Relaxed structures from a DFT study of a 4-layer stack of WS2 in AbA CaC BcB CbC stacking; sites lettered from the bottom, anions in capitals

They can include metastable forms, forms that only their symmetry keeps from distorting, and reference structures, such as a clean host or a free molecule. Many lattices were held, and may come from another functional.

A free-standing sheet (8 S and 4 W atoms), relaxed in r2SCAN+rVV10:
12
Lattice="2.7482 -1.5867 0 2.7482 1.5867 0 0 0 37" pbc="T T F"
S 0 0 7.549
W 1.832 0 9.114
S 0 0 10.678
S 3.664 0 13.808
W 0 0 15.373
S 3.664 0 16.937
S 1.832 0 20.058
W 3.664 0 21.623
S 1.832 0 23.189
S 3.664 0 26.325
W 1.832 0 27.891
S 3.664 0 29.455

A free-standing sheet (8 S and 4 W atoms), relaxed in rev-vdW-DF2:
12
Lattice="2.7455 -1.5851 0 2.7455 1.5851 0 0 0 37" pbc="T T F"
S 0 0 7.606
W 1.83 0 9.184
S 0 0 10.763
S 3.661 0 13.814
W 0 0 15.394
S 3.661 0 16.973
S 1.83 0 20.023
W 3.661 0 21.603
S 1.83 0 23.183
S 3.661 0 26.239
W 1.83 0 27.819
S 3.661 0 29.398

A free-standing sheet (8 S and 4 W atoms), relaxed in optB86b-vdW:
12
Lattice="2.7439 -1.5842 0 2.7439 1.5842 0 0 0 37" pbc="T T F"
S 0 0 7.581
W 1.829 0 9.16
S 0 0 10.739
S 3.659 0 13.806
W 0 0 15.386
S 3.659 0 16.966
S 1.829 0 20.03
W 3.659 0 21.61
S 1.829 0 23.19
S 3.659 0 26.264
W 1.829 0 27.845
S 3.659 0 29.424

A free-standing sheet (8 S and 4 W atoms), relaxed in LDA:
12
Lattice="2.7114 -1.5654 0 2.7114 1.5654 0 0 0 37" pbc="T T F"
S 0 0 7.828
W 1.808 0 9.393
S 0 0 10.959
S 3.615 0 13.895
W 0 0 15.462
S 3.615 0 17.027
S 1.808 0 19.968
W 3.615 0 21.534
S 1.808 0 23.101
S 3.615 0 26.045
W 1.808 0 27.612
S 3.615 0 29.176
